Relaxed surfaces of Ir3Ru4 (R-3m)

Miller indices refer to the conventional cell with roughly a = 2.7 Å, c = 45.4 Å. A slab's termination, or an adsorbate's site, needn't be the most stable one. Unless it was free, the lattice is the bulk crystal's, which may come from another functional.

A (0001) slab (3 Ir and 4 Ru atoms), relaxed in r2SCAN with the first 3 atoms held:
7
Lattice="2.7058 0 0 -1.3529 2.3433 0 0 0 27.4599" pbc="T T F"
Ir 0 0 11.589
Ru 1.353 0.781 13.777
Ir 0 0 15.968
Ir 0 0 7.289
Ru 0 1.562 9.412
Ru 0 1.562 18.168
Ru 0 0 20.205

A (10-11) slab (15 Ir and 20 Ru atoms), relaxed in r2SCAN:
35
Lattice="2.7058 0 0 -1.3529 15.2726 0 0 0 25.5648" pbc="T T F"
Ru 1.353 2.149 7.336
Ru 0 8.678 7.754
Ir 0 4.367 7.976
Ir 0 0.023 8.181
Ir 1.353 10.902 8.408
Ru 1.353 6.6 8.519
Ru 0 13.128 8.963
Ru 0 2.258 9.527
Ru 1.353 8.765 9.959
Ir 1.353 4.477 10.244
Ir 1.353 0.125 10.455
Ir 0 11.022 10.668
Ru 0 6.745 10.855
Ru 1.353 13.248 11.298
Ru 1.353 2.389 11.932
Ru 0 8.884 12.349
Ir 0 4.622 12.566
Ir 0 0.24 12.782
Ir 1.353 11.13 12.999
Ru 1.353 6.868 13.215
Ru 0 13.363 13.633
Ru 0 2.504 14.266
Ru 1.353 9.007 14.71
Ir 1.353 4.73 14.897
Ir 1.353 0.354 15.11
Ir 0 11.275 15.321
Ru 0 6.987 15.606
Ru 1.353 13.494 16.037
Ru 1.353 2.624 16.602
Ru 0 9.152 17.046
Ir 0 4.85 17.157
Ir 0 0.456 17.383
Ir 1.353 11.385 17.588
Ru 1.353 7.074 17.811
Ru 0 13.603 18.229

A (10-14) slab (30 Ir and 40 Ru atoms), relaxed in r2SCAN:
70
Lattice="2.7058 0 0 0 31.1387 0 0 0 25.8981" pbc="T T F"
Ir 0 0.03 7.441
Ru 1.353 8.958 7.86
Ru 1.353 24.612 7.855
Ir 0 11.277 8.165
Ir 0 26.905 8.195
Ru 0 2.488 8.398
Ru 0 18.055 8.39
Ru 1.353 29.183 8.427
Ru 1.353 13.511 8.47
Ir 1.353 4.721 8.745
Ir 1.353 20.366 8.681
Ru 0 7.05 8.941
Ru 0 22.662 8.904
Ir 1.353 16.009 9.404
Ir 1.353 0.475 9.615
Ru 0 9.393 10.034
Ru 0 25.004 10.022
Ir 1.353 11.726 10.366
Ir 1.353 27.351 10.418
Ru 1.353 18.509 10.51
Ru 1.353 2.92 10.638
Ru 0 14.063 10.636
Ru 0 29.623 10.764
Ir 0 20.818 10.906
Ir 0 5.223 10.967
Ru 1.353 7.544 11.232
Ru 1.353 23.137 11.198
Ir 0 16.507 11.697
Ir 0 0.956 11.895
Ru 1.353 9.897 12.374
Ru 1.353 25.468 12.377
Ir 0 12.223 12.655
Ir 0 27.775 12.712
Ru 1.353 14.527 12.939
Ru 0 18.975 12.868
Ru 0 3.394 12.959
Ru 1.353 30.085 13.03
Ir 1.353 5.697 13.244
Ir 1.353 21.285 13.187
Ru 0 8.023 13.525
Ru 0 23.592 13.521
Ir 1.353 16.964 14.003
Ir 1.353 1.414 14.201
Ru 0 10.376 14.666
Ru 0 25.922 14.7
Ir 1.353 12.698 14.932
Ir 1.353 28.242 14.992
Ru 1.353 19.436 15.134
Ru 1.353 3.857 15.262
Ru 0 15.001 15.26
Ru 0 30.551 15.388
Ir 0 6.194 15.532
Ir 0 21.709 15.48
Ru 1.353 8.528 15.864
Ru 1.353 24.055 15.876
Ir 0 17.445 16.283
Ir 0 1.912 16.494
Ru 1.353 10.871 16.957
Ru 1.353 26.397 16.994
Ir 0 13.2 17.153
Ir 0 28.693 17.217
Ru 0 4.41 17.428
Ru 1.353 15.433 17.5
Ru 0 19.877 17.471
Ru 1.353 31.005 17.508
Ir 1.353 6.643 17.733
Ir 1.353 22.154 17.704
Ru 0 8.962 18.038
Ru 0 24.448 18.043
Ir 1.353 17.891 18.457

A (01-12) slab (15 Ir and 20 Ru atoms), relaxed in r2SCAN with the first 12 atoms held:
35
Lattice="2.7058 0 0 0 15.3324 0 0 0 25.7472" pbc="T T F"
Ru 0 8.138 10.978
Ru 1.353 6 11.544
Ru 0 1.54 11.872
Ir 1.353 10.26 11.98
Ir 1.353 14.616 12.426
Ir 1.353 3.64 12.872
Ru 0 12.36 12.98
Ru 1.353 7.9 13.309
Ru 0 5.762 13.875
Ru 1.353 1.301 14.203
Ir 0 10.021 14.311
Ir 0 14.377 14.757
Ru 0 2.005 7.326
Ir 1.353 10.748 7.483
Ir 1.353 15.093 7.84
Ir 1.353 4.096 8.298
Ru 0 12.829 8.298
Ru 1.353 8.377 8.698
Ru 0 6.241 9.193
Ru 1.353 1.779 9.5
Ir 0 10.508 9.687
Ir 0 14.846 10.104
Ir 0 3.878 10.563
Ru 1.353 12.611 10.646
Ir 0 3.396 15.196
Ru 1.353 12.13 15.338
Ru 0 7.664 15.661
Ru 1.353 5.513 16.23
Ru 0 1.056 16.553
Ir 1.353 9.769 16.646
Ir 1.353 14.122 17.012
Ir 1.353 3.149 17.439
Ru 0 11.879 17.515
Ru 1.353 7.358 17.889
Ru 0 5.244 18.443
